Relaxed crystal structures

Zr2AlSb3 (P-4m2), relaxed in r2SCAN+rVV10:
{"group": "P-4m2", "cell": {"a": 3.921, "c": 8.77}, "sites": [["Zr", "2g", 0, 0.5, 0.2623], ["Al", "1a", 0, 0, 0], ["Sb", "1b", 0.5, 0.5, 0], ["Sb", "2g", 0, 0.5, 0.6155]]}

Th2BiSb3 (P-4m2), relaxed in r2SCAN+rVV10:
{"group": "P-4m2", "cell": {"a": 4.434, "c": 9.18}, "sites": [["Th", "2g", 0, 0.5, 0.2832], ["Bi", "1a", 0, 0, 0], ["Sb", "1b", 0.5, 0.5, 0], ["Sb", "2g", 0, 0.5, 0.6367]]}

Ba2RhIrSb2 (P-4m2), relaxed in r2SCAN+rVV10:
{"group": "P-4m2", "cell": {"a": 4.561, "c": 7.894}, "sites": [["Ba", "2g", 0, 0.5, 0.3222], ["Rh", "1a", 0, 0, 0], ["Ir", "1b", 0.5, 0.5, 0], ["Sb", "2g", 0, 0.5, 0.8235]]}

Ca2ScHfSb2 (P-4m2), relaxed in r2SCAN:
{"group": "P-4m2", "cell": {"a": 4.408, "c": 8.268}, "sites": [["Ca", "2g", 0, 0.5, 0.3441], ["Hf", "1a", 0, 0, 0], ["Sc", "1b", 0.5, 0.5, 0], ["Sb", "2g", 0, 0.5, 0.7448]]}

Ca2HfZrSb2 (P-4m2), relaxed in r2SCAN+rVV10:
{"group": "P-4m2", "cell": {"a": 4.353, "c": 8.28}, "sites": [["Ca", "2g", 0, 0.5, 0.344], ["Hf", "1a", 0, 0, 0], ["Zr", "1b", 0.5, 0.5, 0], ["Sb", "2g", 0, 0.5, 0.7419]]}

Sr2HfZrSb2 (P-4m2), relaxed in r2SCAN+rVV10:
{"group": "P-4m2", "cell": {"a": 4.446, "c": 8.734}, "sites": [["Sr", "2g", 0, 0.5, 0.3447], ["Hf", "1a", 0, 0, 0], ["Zr", "1b", 0.5, 0.5, 0], ["Sb", "2g", 0, 0.5, 0.7605]]}

Yb2HfZrSb2 (P-4m2), relaxed in r2SCAN+rVV10:
{"group": "P-4m2", "cell": {"a": 4.337, "c": 8.081}, "sites": [["Yb", "2g", 0, 0.5, 0.3395], ["Hf", "1a", 0, 0, 0], ["Zr", "1b", 0.5, 0.5, 0], ["Sb", "2g", 0, 0.5, 0.7338]]}

Ca2HfZrSb2 (P-4m2), relaxed in r2SCAN:
{"group": "P-4m2", "cell": {"a": 4.369, "c": 8.321}, "sites": [["Ca", "2g", 0, 0.5, 0.3431], ["Hf", "1a", 0, 0, 0], ["Zr", "1b", 0.5, 0.5, 0], ["Sb", "2g", 0, 0.5, 0.7427]]}

Ca2HfTiSb2 (P-4m2), relaxed in r2SCAN:
{"group": "P-4m2", "cell": {"a": 4.31, "c": 8.208}, "sites": [["Ca", "2g", 0, 0.5, 0.342], ["Hf", "1a", 0, 0, 0], ["Ti", "1b", 0.5, 0.5, 0], ["Sb", "2g", 0, 0.5, 0.7497]]}

Ca2ThZrSb2 (P-4m2), relaxed in r2SCAN:
{"group": "P-4m2", "cell": {"a": 4.554, "c": 8.538}, "sites": [["Ca", "2g", 0, 0.5, 0.3467], ["Th", "1a", 0, 0, 0], ["Zr", "1b", 0.5, 0.5, 0], ["Sb", "2g", 0, 0.5, 0.7284]]}

Ca2ZrNbSb2 (P-4m2), relaxed in r2SCAN:
{"group": "P-4m2", "cell": {"a": 4.349, "c": 8.159}, "sites": [["Ca", "2g", 0, 0.5, 0.3411], ["Nb", "1a", 0, 0, 0], ["Zr", "1b", 0.5, 0.5, 0], ["Sb", "2g", 0, 0.5, 0.7501]]}

Nb2GeSiSb2 (P-4m2), relaxed in r2SCAN+rVV10:
{"group": "P-4m2", "cell": {"a": 3.681, "c": 8.206}, "sites": [["Nb", "2g", 0, 0.5, 0.2425], ["Si", "1a", 0, 0, 0], ["Ge", "1b", 0.5, 0.5, 0], ["Sb", "2g", 0, 0.5, 0.6146]]}

Li2HfZrSb2 (P-4m2), relaxed in r2SCAN+rVV10:
{"group": "P-4m2", "cell": {"a": 4.382, "c": 7.311}, "sites": [["Li", "2g", 0, 0.5, 0.3397], ["Hf", "1a", 0, 0, 0], ["Zr", "1b", 0.5, 0.5, 0], ["Sb", "2g", 0, 0.5, 0.7343]]}

Ca2ScNbSb2 (P-4m2), relaxed in r2SCAN+rVV10:
{"group": "P-4m2", "cell": {"a": 4.324, "c": 8.142}, "sites": [["Ca", "2g", 0, 0.5, 0.3429], ["Nb", "1a", 0, 0, 0], ["Sc", "1b", 0.5, 0.5, 0], ["Sb", "2g", 0, 0.5, 0.7494]]}
